Relaxed point defects in Nb2O5 (C2/m)

Each is one defect in a periodic cell, named by the atoms that it adds and removes. Nearby atoms may have rearranged, and its site needn't be the most stable one. Unless it was free, the lattice is the bulk crystal's, which may come from another functional.

V in place of one Nb atom (Nb47O120V, charge -1, atomic moments summing to 0.9 μB), loosely relaxed in r2SCAN:
168
Lattice="0 11.3991 0 -14.3761 5.6996 0.0047 4.2024 5.6996 14.4938" pbc="T T T"
O -3.101 1.904 0.8
O -1.059 3.799 0.841
O -3.115 5.701 0.751
O -1.059 7.601 0.841
O -3.102 9.497 0.8
O -7.129 5.7 0.876
O -7.173 9.499 0.886
O -1.047 11.4 0.853
O -7.173 13.299 0.886
O -11.409 5.699 1.069
O -9.072 7.584 1.13
O -11.407 9.498 1.057
O -11.406 13.299 1.057
O -9.071 15.216 1.131
O -9.069 11.4 1.153
O -5.05 3.792 1.34
O -13.121 7.602 1.307
O -5.051 7.61 1.341
O -13.126 11.399 1.298
O -5.041 11.401 1.319
O -13.121 15.196 1.308
Nb -6.988 3.795 1.425
Nb -3.138 3.809 1.401
Nb -10.847 7.598 1.435
Nb -6.989 7.603 1.425
Nb -3.139 7.593 1.402
Nb -10.845 11.398 1.437
Nb -6.976 11.399 1.422
Nb -3.122 11.401 1.413
Nb -10.847 15.198 1.435
Nb -13.659 9.499 1.467
Nb -13.659 13.3 1.467
Nb -13.652 17.099 1.525
O -2.808 3.826 3.143
O -2.808 7.577 3.143
O -10.946 7.592 3.242
O -7.225 7.598 3.198
O -10.957 11.398 3.241
O -7.186 11.4 3.197
O -2.809 11.401 3.155
O -10.946 15.203 3.242
O -7.224 15.202 3.198
O 0.584 3.8 3.253
O 0.584 7.598 3.253
O 0.588 11.4 3.29
O -5.078 7.601 4.909
O -5.058 11.402 4.944
O -5.078 15.203 4.909
O -3.015 5.702 5.074
O -11.402 9.5 5.146
O -3.014 9.499 5.051
O -11.403 13.299 5.147
O -3.014 13.304 5.051
O -7.201 5.7 5.158
O 1.211 5.7 5.162
O -7.198 9.5 5.155
O 1.205 9.496 5.203
O -7.198 13.298 5.155
O 1.205 13.304 5.204
O -11.415 17.099 5.18
Nb -10.857 7.603 5.328
Nb -6.943 7.596 5.314
Nb -3.2 7.605 5.337
Nb -10.846 11.4 5.335
Nb -6.919 11.394 5.316
Nb -3.157 11.403 5.348
Nb -10.857 15.197 5.328
Nb -6.942 15.193 5.314
Nb -3.2 15.202 5.336
Nb 0.676 3.8 5.39
O -9.059 7.602 5.371
Nb 0.676 7.603 5.39
O -9.05 11.402 5.353
O -9.059 15.203 5.371
O -1.132 3.801 5.458
O -1.132 7.602 5.458
O -1.129 11.401 5.486
Nb 0.697 11.401 5.558
O -6.774 7.6 7.242
O -3.4 7.609 7.232
O -11.126 11.398 7.23
O -6.769 11.4 7.247
O -3.366 11.4 7.246
O -11.151 15.192 7.225
O -6.774 15.199 7.241
O -3.399 15.192 7.231
O -11.151 19.004 7.226
O 0.982 3.828 7.263
O 0.982 7.571 7.263
O 0.932 11.4 7.369
O -9.023 11.398 9.037
O -9.041 15.199 9.016
O -9.041 18.997 9.016
Nb -6.971 7.598 9.133
O -1.115 7.607 9.126
Nb -10.825 11.397 9.12
Nb -6.942 11.398 9.139
Nb -10.847 15.197 9.104
Nb -6.971 15.199 9.132
O -1.115 15.187 9.126
Nb -10.847 18.996 9.104
Nb -3.228 7.604 9.158
Nb 0.685 7.598 9.173
Nb -3.197 11.406 9.166
O -1.107 11.396 9.245
Nb -3.228 15.207 9.158
Nb 0.686 15.198 9.172
O 1.258 5.698 9.325
O -11.353 9.501 9.322
O -2.978 9.496 9.333
O 1.254 9.479 9.336
O -11.352 13.295 9.321
O -2.977 13.304 9.333
O 1.254 13.317 9.336
O -11.371 17.097 9.336
O -2.958 17.1 9.318
O -7.148 9.498 9.41
O -7.149 13.3 9.409
O -7.168 17.098 9.412
Nb 0.688 11.398 9.463
O -5.097 7.583 9.56
O -5.075 11.399 9.575
O -5.097 15.213 9.559
O 0.784 7.57 11.243
O -10.754 11.399 11.238
O -10.763 15.205 11.225
O 0.783 15.229 11.243
O -10.763 18.991 11.225
O -2.991 7.592 11.288
O -7.355 11.399 11.322
O -2.958 11.399 11.307
O -7.386 15.196 11.319
O -2.992 15.205 11.287
O -7.387 19.001 11.32
O 0.823 11.4 11.352
Nb 3.472 5.699 13.026
Nb 3.427 9.518 13.006
Nb 3.427 13.279 13.006
Nb 0.661 7.624 13.053
Nb -7.038 11.398 13.062
Nb -3.17 11.399 13.076
Nb -7.074 15.196 13.061
Nb -3.205 15.199 13.061
Nb 0.66 15.175 13.053
Nb -7.074 18.999 13.061
Nb -3.204 18.998 13.061
O 2.941 7.6 13.197
O -5.123 11.398 13.155
V 0.655 11.399 13.182
O 2.917 11.399 13.219
O -5.157 15.183 13.157
O 2.941 15.197 13.196
O -5.157 19.01 13.157
O -1.123 7.596 13.335
O -0.998 11.399 13.329
O -1.124 15.2 13.334
O 1.218 9.515 13.404
O 1.217 13.283 13.403
O 1.224 17.099 13.446
O -2.997 9.503 13.601
O -9.13 11.397 13.647
O -2.997 13.295 13.601
O -3.041 17.098 13.599
O -7.094 13.295 13.688
O -9.157 15.205 13.655
O -7.09 17.097 13.683
O -9.157 18.991 13.655
O -7.093 20.9 13.688

Sc in place of one Nb atom (Nb47O120Sc, charge -2), loosely relaxed in r2SCAN:
168
Lattice="0 11.3991 0 -14.3761 5.6996 0.0047 4.2024 5.6996 14.4938" pbc="T T T"
O -3.1 1.886 0.816
O -3.099 9.514 0.815
O -1.043 11.4 0.85
O -1.049 3.783 0.859
O -7.19 5.7 0.927
O -3.074 5.7 0.878
O -1.049 7.618 0.859
O -7.155 9.504 0.889
O -7.155 13.294 0.889
O -11.397 5.7 1.064
O -11.41 9.503 1.059
O -9.068 11.401 1.147
O -11.41 13.295 1.059
O -9.072 7.629 1.18
O -9.072 15.171 1.18
O -5.041 3.797 1.325
O -13.124 7.601 1.31
O -5.041 7.605 1.324
O -13.133 11.4 1.309
O -13.124 15.199 1.311
Nb -6.979 3.8 1.421
Nb -3.125 3.799 1.426
Nb -10.849 7.603 1.43
Nb -6.98 7.598 1.421
Nb -3.126 7.601 1.425
Nb -10.842 11.399 1.431
Nb -6.968 11.399 1.43
O -5.033 11.401 1.362
Nb -3.111 11.399 1.444
Nb -10.848 15.195 1.43
Nb -13.654 9.498 1.478
Nb -13.654 13.302 1.478
Nb -13.649 17.1 1.507
O -2.81 3.771 3.173
O -10.98 7.6 3.241
O -7.192 7.611 3.201
O -2.81 7.628 3.173
O -10.953 11.397 3.239
O -7.214 11.4 3.203
O -2.782 11.399 3.185
O -10.979 15.196 3.241
O -7.192 15.189 3.201
O 0.58 3.801 3.266
O 0.579 7.599 3.266
O 0.579 11.4 3.281
O -5.078 7.594 4.927
O -5.07 11.401 4.908
O -5.078 15.209 4.927
O -3.005 5.7 5.057
O -11.406 9.503 5.147
O -3.02 9.495 5.101
O -11.406 13.297 5.146
O -3.02 13.305 5.1
O -7.208 5.7 5.16
O 1.205 5.701 5.153
O -7.2 9.498 5.173
O 1.2 9.49 5.192
O -7.199 13.301 5.173
O 1.201 13.31 5.192
O -11.407 17.099 5.161
Nb -10.861 7.603 5.317
O -9.06 7.601 5.348
Nb -6.946 7.596 5.315
Nb -10.85 11.401 5.33
Nb -6.923 11.395 5.325
Nb -10.861 15.198 5.317
O -9.06 15.203 5.348
Nb -6.947 15.194 5.315
Nb 0.672 3.802 5.395
Nb -3.202 7.598 5.353
Nb 0.672 7.6 5.395
O -9.054 11.403 5.363
Nb -3.184 11.401 5.373
Nb -3.202 15.204 5.352
O -1.135 3.799 5.482
O -1.135 7.601 5.482
O -1.141 11.4 5.521
Nb 0.683 11.401 5.496
O -6.775 7.59 7.243
O -3.407 7.57 7.246
O -11.148 11.398 7.223
O -6.774 11.4 7.242
O -3.437 11.4 7.24
O -11.137 15.176 7.215
O -6.776 15.21 7.243
O -3.408 15.228 7.246
O -11.137 19.019 7.215
O 0.983 3.853 7.265
O 0.983 7.548 7.265
O 1.016 11.401 7.291
O -9.033 11.4 8.999
O -9.044 15.202 9.011
O -9.044 18.996 9.01
Nb -6.972 7.596 9.134
O -1.115 7.603 9.124
Nb -10.831 11.398 9.11
O -1.128 11.396 9.074
Nb -10.849 15.197 9.098
Nb -6.973 15.199 9.134
O -1.115 15.19 9.124
Nb -10.848 18.997 9.098
Nb -3.229 7.599 9.172
Nb 0.685 7.597 9.175
Nb -6.951 11.397 9.152
Nb -3.189 11.405 9.17
Nb -3.229 15.21 9.172
Nb 0.685 15.199 9.175
O 1.252 5.699 9.345
O -11.359 9.501 9.318
O -2.977 9.49 9.301
O 1.249 9.479 9.269
Nb 0.668 11.398 9.342
O -11.359 13.295 9.318
O -2.976 13.309 9.302
O 1.249 13.319 9.27
O -11.36 17.097 9.305
O -2.95 17.099 9.343
O -7.162 9.493 9.396
O -7.161 13.304 9.396
O -7.173 17.098 9.412
O -5.09 11.398 9.521
O -5.1 7.582 9.567
O -5.1 15.214 9.567
O 0.795 7.604 11.246
O -10.719 11.399 11.221
O -3.017 11.398 11.245
O 0.797 11.4 11.194
O -10.776 15.195 11.221
O 0.794 15.197 11.246
O -10.776 19 11.221
O -2.984 7.611 11.289
O -7.325 11.4 11.308
O -7.4 15.191 11.313
O -2.985 15.185 11.289
O -7.401 19.007 11.313
Nb 3.507 5.699 13.015
Nb 3.437 9.502 13.009
Nb 3.437 13.295 13.009
Nb 0.67 7.61 13.064
Nb -6.972 11.399 13.058
Nb -3.035 11.4 13.054
Sc 0.701 11.398 13.139
Nb -7.075 15.198 13.056
O -5.165 15.242 13.136
Nb -3.21 15.199 13.068
Nb 0.67 15.189 13.064
Nb -7.076 18.999 13.056
O -5.165 18.953 13.136
Nb -3.21 18.999 13.069
O 2.968 7.581 13.192
O -5.132 11.397 13.192
O 2.986 11.399 13.212
O 2.968 15.216 13.192
O -1.117 7.615 13.334
O -1.117 15.181 13.334
O -1.199 11.397 13.355
O 1.233 17.099 13.44
O 1.274 9.449 13.47
O 1.273 13.349 13.47
O -3.106 9.476 13.623
O -3.105 13.321 13.623
O -3.022 17.098 13.617
O -9.112 11.398 13.666
O -7.084 13.312 13.696
O -9.153 15.19 13.667
O -7.122 17.098 13.693
O -9.154 19.006 13.667
O -7.084 20.884 13.696

Sc in place of one Nb atom (Nb47O120Sc), loosely relaxed in r2SCAN:
168
Lattice="0 11.3991 0 -14.3761 5.6996 0.0047 4.2024 5.6996 14.4938" pbc="T T T"
O -3.082 1.869 0.787
O -1.047 3.77 0.844
O -3.077 5.647 0.823
O -1.038 7.57 0.846
O -3.076 9.462 0.849
O -1.024 11.385 0.825
O -7.139 5.706 0.91
O -7.132 9.508 0.904
O -7.139 13.299 0.91
O -11.398 5.69 1.066
O -9.047 7.59 1.138
O -11.396 9.488 1.071
O -11.4 13.284 1.066
O -9.047 11.389 1.181
O -9.059 15.183 1.162
O -5.024 3.777 1.345
O -13.109 7.593 1.321
O -13.117 11.383 1.314
O -13.121 15.182 1.295
Nb -6.98 3.818 1.436
Nb -10.819 7.589 1.431
Nb -6.958 7.619 1.433
O -5.016 7.573 1.358
Nb -10.824 11.386 1.444
Nb -6.943 11.411 1.444
O -5.011 11.39 1.4
Nb -3.086 11.364 1.444
Nb -10.838 15.185 1.433
Nb -3.129 3.736 1.45
Nb -3.106 7.537 1.459
Nb -13.651 9.486 1.481
Nb -13.641 13.284 1.485
Nb -13.63 17.087 1.485
O -2.843 3.616 3.21
O -2.789 7.432 3.198
O -10.906 7.582 3.244
O -7.196 7.709 3.207
O -2.68 11.434 3.155
O -7.181 11.456 3.233
O -10.976 15.169 3.24
O -7.202 15.28 3.209
O 0.534 3.8 3.263
O 0.575 7.592 3.269
O -10.949 11.378 3.256
O 0.622 11.379 3.265
O -5.11 7.241 4.943
O -4.949 12.035 4.905
O -5.147 15.577 4.914
O -3.349 9.376 4.974
O -6.641 9.659 5.138
O -4.002 13.139 5.134
O 1.279 13.3 5.149
O -2.871 5.566 5.223
O 1.065 5.655 5.202
O -7.488 5.866 5.18
O -11.464 9.521 5.15
O 1.2 9.489 5.177
O -11.441 13.253 5.152
O -7.192 13.473 5.175
O -11.308 17.116 5.174
Nb -10.795 7.675 5.315
Nb -6.896 7.806 5.309
O -9.01 7.997 5.35
Sc -3.033 11.283 5.299
Nb -10.839 11.393 5.339
Nb -6.963 11.667 5.32
Nb -10.878 15.192 5.323
Nb -3.303 15.204 5.328
Nb -7.003 15.493 5.33
O -1.233 3.364 5.401
Nb 0.563 3.717 5.377
Nb -3.262 7.596 5.379
Nb 0.631 7.569 5.391
O -9.007 11.372 5.382
Nb 0.736 11.402 5.412
O -9.085 15.164 5.361
O -1.176 7.657 5.466
O -1.046 11.549 5.483
O -6.784 7.681 7.235
O -11.161 11.374 7.212
O -6.776 11.512 7.218
O -3.397 15.05 7.22
O -11.163 15.15 7.224
O -6.78 15.323 7.237
O -11.102 18.983 7.208
O 0.883 3.769 7.252
O -3.425 7.627 7.259
O 0.965 7.599 7.264
O -3.333 11.294 7.282
O 1.044 11.385 7.283
O -9.038 11.403 8.989
O -9.037 15.211 9.004
O -9.034 18.998 9.043
O -1.112 7.568 9.138
Nb -6.961 7.675 9.13
Nb -3.197 11.346 9.086
Nb -10.825 11.383 9.106
O -1.083 11.367 9.128
Nb -6.927 11.476 9.129
Nb -10.834 15.179 9.096
Nb -6.959 15.27 9.133
Nb -10.834 18.984 9.096
Nb -3.234 7.568 9.196
Nb 0.682 7.578 9.164
Nb 0.705 11.377 9.181
Nb -3.23 15.136 9.156
O -1.114 15.178 9.185
Nb 0.681 15.18 9.171
O -2.983 17.061 9.227
O 1.237 5.677 9.327
O -11.368 9.481 9.297
O -11.36 13.274 9.323
O 1.254 13.284 9.334
O -11.349 17.08 9.323
O -2.953 9.449 9.411
O -7.169 9.541 9.388
O 1.25 9.477 9.354
O -7.176 13.343 9.399
O -2.951 13.271 9.359
O -7.152 17.139 9.411
O -5.096 11.402 9.54
O -5.101 7.598 9.587
O -5.095 15.183 9.564
O 0.794 7.564 11.249
O -10.745 11.354 11.225
O -10.737 15.172 11.229
O -10.758 18.986 11.231
O -2.975 7.5 11.31
O -7.369 11.424 11.308
O -2.967 11.392 11.309
O 0.802 11.39 11.263
O -7.379 15.227 11.319
O -2.989 15.23 11.295
O 0.809 15.168 11.265
O -7.373 19.03 11.32
Nb 3.487 5.671 13.014
Nb 3.48 9.471 13.01
Nb -7.043 11.399 13.047
Nb 3.478 13.272 13.014
Nb 0.669 7.568 13.054
Nb -3.191 11.399 13.062
Nb 0.672 11.369 13.07
Nb -7.049 15.199 13.057
Nb -3.194 15.202 13.067
Nb 0.676 15.168 13.069
Nb -7.052 18.997 13.058
Nb -3.198 18.986 13.083
O 2.96 7.569 13.182
O -5.144 11.392 13.164
O 2.96 11.372 13.197
O -5.141 15.195 13.164
O 2.959 15.173 13.212
O -5.141 18.981 13.168
O -1.104 7.586 13.347
O -1.101 15.192 13.346
O 1.24 9.467 13.431
O -1.101 11.379 13.358
O 1.24 17.067 13.446
O 1.24 13.268 13.456
O -3.02 9.489 13.612
O -3.004 13.306 13.612
O -3.005 17.094 13.65
O -9.118 11.386 13.654
O -7.083 13.295 13.69
O -9.128 15.182 13.668
O -7.082 17.091 13.698
O -9.127 18.976 13.662
O -7.083 20.89 13.69

Sc in place of one Nb atom (Nb47O120Sc, charge +2), loosely relaxed in r2SCAN:
168
Lattice="0 11.3991 0 -14.3761 5.6996 0.0047 4.2024 5.6996 14.4938" pbc="T T T"
O -3.074 1.936 0.722
O -1.041 3.808 0.826
O -7.141 5.712 0.838
O -3.072 5.681 0.802
O -1.026 7.593 0.831
O -1.027 11.424 0.835
O -7.12 9.521 0.9
O -3.064 9.512 0.874
O -7.123 13.308 0.889
O -11.392 5.706 1.071
O -9.038 7.61 1.135
O -11.382 9.508 1.064
O -11.381 13.301 1.071
O -4.991 11.429 1.195
O -9.037 15.212 1.184
O -5.008 3.813 1.281
O -13.103 7.609 1.33
O -5.013 7.596 1.343
O -13.1 11.403 1.292
O -9.004 11.414 1.293
O -13.108 15.204 1.309
Nb -6.957 3.805 1.419
Nb -3.114 3.789 1.431
Nb -10.812 7.61 1.437
Nb -6.954 7.618 1.428
Nb -3.098 7.58 1.437
Nb -3.105 11.447 1.381
Nb -10.821 15.201 1.447
Nb -13.643 9.51 1.471
Nb -10.808 11.403 1.458
Nb -6.926 11.415 1.455
Nb -13.63 13.3 1.477
Nb -13.633 17.106 1.501
O -2.846 11.757 3.128
O -2.863 3.643 3.2
O -2.772 7.459 3.173
O -10.91 7.616 3.248
O -7.199 7.564 3.2
O -7.095 15.236 3.202
O 0.537 3.838 3.256
O 0.589 7.584 3.263
O -11.014 11.386 3.256
O -6.87 11.416 3.255
O 0.557 11.386 3.281
O -10.962 15.187 3.254
O -3.127 9.497 4.838
O -5.053 7.408 4.893
O -4.977 14.926 4.985
O -6.86 9.504 5.105
Sc -2.984 11.363 5.136
O -7.346 13.267 5.081
O 1.27 13.282 5.14
O -7.133 5.627 5.213
O -2.894 5.701 5.166
O 1.12 5.652 5.206
O -11.513 9.482 5.155
O 1.181 9.494 5.177
O -11.421 13.267 5.159
O -11.345 17.101 5.172
O -1.226 3.321 5.329
Nb -3.12 3.947 5.331
Nb -6.924 7.493 5.31
Nb -10.813 7.602 5.32
O -9 7.714 5.345
Nb -3.229 7.733 5.332
O -9.096 11.198 5.342
Nb -10.945 11.362 5.344
Nb -6.878 15.069 5.313
Nb -10.818 15.181 5.325
Nb 0.612 3.709 5.365
Nb 0.647 7.588 5.375
Nb -7.125 11.328 5.384
Nb 0.718 11.391 5.415
O -5.016 11.85 5.395
O -9.03 15.203 5.374
O -1.157 7.643 5.458
O -1.075 11.608 5.575
O -4.355 12.468 6.516
O 0.794 3.791 7.235
O -6.789 7.629 7.229
O -3.425 7.731 7.195
O -11.163 11.388 7.219
O -3.662 11.364 7.178
O -6.758 15.084 7.233
O -11.156 15.176 7.217
O -3.285 15.167 7.199
O -11.118 19.036 7.211
O 0.96 7.597 7.254
O -6.92 11.382 7.269
O 1.063 11.399 7.271
O -9.073 11.401 9.04
O -9.034 15.248 8.993
O -9.035 19.012 9.036
Nb -6.971 7.561 9.124
Nb -3.242 7.618 9.146
O -2.973 9.572 9.068
Nb -10.872 11.416 9.135
O -1.122 11.42 9.051
O -2.942 13.303 9.112
Nb -6.977 15.14 9.126
Nb -10.838 15.223 9.094
O -3.031 17.134 9.109
Nb -10.84 19.013 9.105
O -1.131 7.631 9.159
Nb 0.669 7.627 9.151
Nb -7.017 11.36 9.188
Nb 0.667 11.419 9.161
Nb -3.232 15.193 9.155
Nb 0.666 15.218 9.189
O 1.23 5.71 9.304
O -11.405 9.51 9.286
O 1.23 9.515 9.335
Nb -3.253 11.415 9.319
O -11.373 13.315 9.307
O 1.228 13.32 9.307
O -1.125 15.259 9.268
O -11.359 17.118 9.315
O -7.159 9.498 9.439
O -7.103 17.088 9.352
O -5.094 7.667 9.547
O -7.216 13.295 9.462
O -5.087 15.159 9.525
O -5.133 11.47 9.566
O 0.83 7.571 11.219
O -2.998 7.658 11.24
O -10.771 11.377 11.233
O 0.768 11.444 11.229
O -10.727 15.201 11.214
O -10.761 19.044 11.225
O -7.399 11.384 11.339
O -2.96 11.412 11.278
O -7.343 15.24 11.319
O -3.013 15.226 11.258
O 0.837 15.206 11.265
O -7.347 18.967 11.317
Nb 3.489 5.705 13.025
Nb 0.676 7.612 13.021
Nb 3.493 9.509 12.997
Nb 0.67 11.411 13.039
Nb 3.494 13.31 13.013
Nb -3.187 15.225 13.049
Nb -3.184 19.014 13.034
Nb -7.061 11.401 13.075
O -5.123 11.409 13.145
Nb -3.204 11.418 13.111
Nb -7.036 15.21 13.061
Nb 0.681 15.201 13.068
Nb -7.033 18.997 13.058
O 2.97 7.605 13.171
O 2.96 11.411 13.166
O -5.123 15.199 13.181
O 2.961 15.207 13.227
O -5.119 19.01 13.165
O -1.107 7.621 13.282
O -1.106 11.401 13.324
O -1.104 15.202 13.314
O 1.25 9.512 13.381
O 1.241 13.306 13.454
O 1.244 17.106 13.451
O -3.022 9.51 13.597
O -3.007 13.317 13.595
O -3.02 17.118 13.594
O -9.113 11.404 13.667
O -7.068 13.301 13.69
O -9.112 15.207 13.659
O -7.04 17.105 13.714
O -9.106 19.003 13.653
O -7.056 20.903 13.699

Sc in place of one Nb atom (Nb47O120Sc, charge +4), loosely relaxed in r2SCAN:
168
Lattice="0 11.3991 0 -14.3761 5.6996 0.0047 4.2024 5.6996 14.4938" pbc="T T T"
O -3.084 1.927 0.71
O -1.041 3.793 0.821
O -3.065 5.685 0.848
O -1.031 7.599 0.828
O -3.079 9.502 0.807
O -1.019 11.409 0.808
O -7.131 5.711 0.877
O -7.121 9.526 0.897
O -7.123 13.295 0.892
O -11.397 5.7 1.076
O -11.383 9.498 1.061
O -11.379 13.299 1.06
O -9.031 7.594 1.153
O -5.011 11.416 1.211
O -9.028 15.216 1.202
O -5.008 3.807 1.292
O -13.105 7.604 1.347
O -5.013 7.595 1.347
O -13.102 11.397 1.281
O -9.01 11.406 1.286
Nb -3.124 11.425 1.298
O -13.106 15.198 1.312
Nb -6.951 3.779 1.443
Nb -3.111 3.779 1.429
Nb -10.81 7.601 1.436
Nb -6.949 7.645 1.447
Nb -3.098 7.597 1.442
Nb -10.818 11.396 1.449
Nb -10.817 15.199 1.443
Nb -13.646 9.505 1.467
Nb -6.95 11.413 1.458
Nb -13.632 13.296 1.464
Nb -13.636 17.099 1.508
O -2.802 11.652 3.062
O -2.872 3.592 3.204
O -7.187 7.643 3.225
O -2.802 7.65 3.194
O -11.027 11.386 3.249
O -7.093 15.183 3.228
O 0.501 3.855 3.256
O -10.913 7.6 3.252
O 0.58 7.567 3.256
O -6.919 11.415 3.266
O 0.523 11.371 3.288
O -10.959 15.179 3.254
O -5.056 7.249 4.916
Sc -2.876 11.288 4.999
O -4.968 15.085 4.998
O -2.684 5.73 5.069
O -11.58 9.461 5.141
O -3.476 9.524 5.131
O 1.244 13.256 5.135
O -7.193 5.671 5.225
O 1.081 5.658 5.218
O -6.677 9.549 5.165
O 1.239 9.488 5.156
O -11.447 13.264 5.155
O -7.249 13.25 5.164
O -11.311 17.099 5.184
O -1.259 3.219 5.332
Nb 0.571 3.67 5.341
Nb -3.089 4.006 5.298
Nb -10.803 7.615 5.313
Nb -6.921 7.609 5.32
Nb 0.603 7.625 5.348
O -8.989 7.807 5.346
O -9.18 11.101 5.275
Nb -11.092 11.36 5.339
Nb -7.335 11.367 5.319
Nb -10.805 15.172 5.313
Nb -6.887 15.191 5.328
Nb -3.272 7.684 5.355
O -1.188 7.858 5.424
Nb 0.757 11.362 5.425
O -9.01 15.142 5.358
O -4.814 12.205 5.527
O -1.057 11.428 5.619
O -4.612 12.264 6.846
O 0.77 3.78 7.21
O -3.396 7.525 7.212
O -6.786 7.635 7.234
O 0.92 7.598 7.23
O -11.126 11.377 7.204
O -6.925 11.355 7.215
O -3.483 11.65 7.151
O -6.747 15.117 7.238
O -11.132 15.164 7.209
O -3.261 15.222 7.183
O -11.113 19.027 7.2
O 1.062 11.391 7.278
O -3.056 9.616 8.878
O -9.051 11.446 9.036
O -9.013 15.213 9
O -9.023 18.988 9.019
Nb -6.969 7.561 9.133
Nb 0.667 7.62 9.129
Nb -6.984 11.34 9.128
Nb -10.849 11.41 9.147
O -1.129 11.417 9.054
Nb -6.967 15.141 9.136
Nb -10.826 15.206 9.087
Nb -3.205 15.28 9.142
Nb -10.831 19.003 9.097
Nb -3.224 7.708 9.159
O -1.142 7.674 9.156
Nb 0.685 11.408 9.176
O -3.062 13.29 9.152
O -1.136 15.184 9.229
Nb 0.67 15.205 9.16
O -3.047 17.159 9.242
O 1.215 5.7 9.259
O -11.393 9.506 9.258
O 1.24 9.509 9.314
O -11.384 13.301 9.279
O 1.241 13.307 9.29
O -11.362 17.104 9.296
O -7.172 9.493 9.446
O -7.099 13.273 9.436
O -7.066 17.087 9.371
O -5.085 7.702 9.54
O -5.084 11.385 9.485
Nb -3.165 11.446 9.509
O -5.068 15.185 9.512
O 0.826 7.565 11.193
O -2.993 7.778 11.235
O -10.772 11.373 11.218
O 0.747 11.427 11.227
O -10.734 15.193 11.201
O -3.003 15.179 11.249
O 0.83 15.205 11.225
O -10.758 19.028 11.208
O -7.348 11.393 11.31
O -7.337 15.215 11.309
O -7.344 18.962 11.311
O -2.908 11.328 11.372
Nb 3.489 5.698 13.017
Nb 0.676 7.613 12.996
Nb 3.495 9.502 12.988
Nb 0.667 11.402 13.047
Nb 3.494 13.301 13
Nb -3.185 15.226 13.036
Nb 0.679 15.188 13.03
Nb -3.183 19.024 13.03
Nb -7.08 11.397 13.057
Nb -7.031 15.201 13.055
Nb -7.031 18.992 13.053
O 2.963 7.596 13.155
O -5.116 11.409 13.166
Nb -3.228 11.416 13.242
O 2.963 11.403 13.166
O -5.12 15.192 13.172
O 2.957 15.201 13.196
O -5.114 19.009 13.155
O -1.105 7.612 13.271
O -1.102 15.198 13.296
O 1.247 9.507 13.389
O -1.098 11.402 13.36
O 1.243 13.296 13.439
O 1.233 17.101 13.437
O -9.107 11.401 13.646
O -3.003 13.32 13.625
O -3.025 17.121 13.564
O -9.108 19.004 13.648
O -3.015 9.498 13.655
O -7.059 13.292 13.688
O -9.112 15.194 13.654
O -7.038 17.099 13.705
O -7.045 20.905 13.689
